Mg2Pt5As2 (P4/mmm)

Mg2Pt5As2 was built from Mg2Pd5P2 (P4/mmm; itself a constructed crystal) by replacing Pd by Pt, then replacing P by As.

Method
Structure relaxed by r2SCAN in the program VASP. Also run on that structure: the hybrid HSE06 (VASP). Relaxed separately: PBEsol (VASP) and the machine-learned potential PET-OMat-S.

Computing times, on virtual CPUs of a shared Intel Xeon server
Method | k-points | One run
r2SCAN (VASP) | 8×8×4 | 3.8 min on 1 CPU
PBEsol (VASP) | 8×8×4 | 94 s on 1 CPU
MS-B86bl (VASP) | 8×8×4 | 3.7 min on 1 CPU
LAK (VASP) | 8×8×4 | 5.2 min on 2 CPUs
HSE06 (VASP) | 8×8×4 | 11 min on 16 CPUs
HSE03 (VASP) | 8×8×4 | 15 min on 16 CPUs
PET-OMat-S | n/a | under 1 s on 1 CPU
One run is the wall time to compute the 9-atom cell from scratch, at fixed geometry with those k-points, plus any analysis of its bands, orbitals and charges, which differs between methods. HSE06 (VASP) takes its exact exchange from every second k-point along each axis. HSE03 (VASP) takes its exact exchange from every second k-point along each axis.

A machine-learned potential finds that this structure, once disturbed, distorts and gains at least 47 meV per atom. HSE06 tends to make a metal's bands too wide and its moments too large, so a GGA is often nearer to measurement. The density of states is a broadened average over interpolated bands, and can be 20% or more from the value at the Fermi level itself.

Structure
The crystal is tetragonal (P4/mmm). Its primitive cell in extended XYZ format, in Å:
9
Lattice="4.172 0 0 0 4.172 0 0 0 8.6271" pbc="T T T"
Mg 0 0 0
Mg 0 0 4.314
As 2.086 2.086 3.141
As 2.086 2.086 5.486
Pt 2.086 2.086 0
Pt 0 2.086 1.923
Pt 0 2.086 6.704
Pt 2.086 0 1.923
Pt 2.086 0 6.704

Properties
Property | r2SCAN | HSE06 | PBEsol | PET-OMat-S
Formation energy (eV/atom) | −0.505 | n/a | −0.461 | −0.467
Volume per atom (Å³) | 16.68 | n/a | 16.50 | 17.20
Density of states within 0.4 eV of E_F (states/eV per atom) | 0.32 | 0.23 | 0.34 | n/a

It has no band gap in r2SCAN, and the states at the Fermi level are mainly Pt d. It has none in HSE06 or HSE03 either.

Stability
At 0 K, r2SCAN finds it unstable against strain.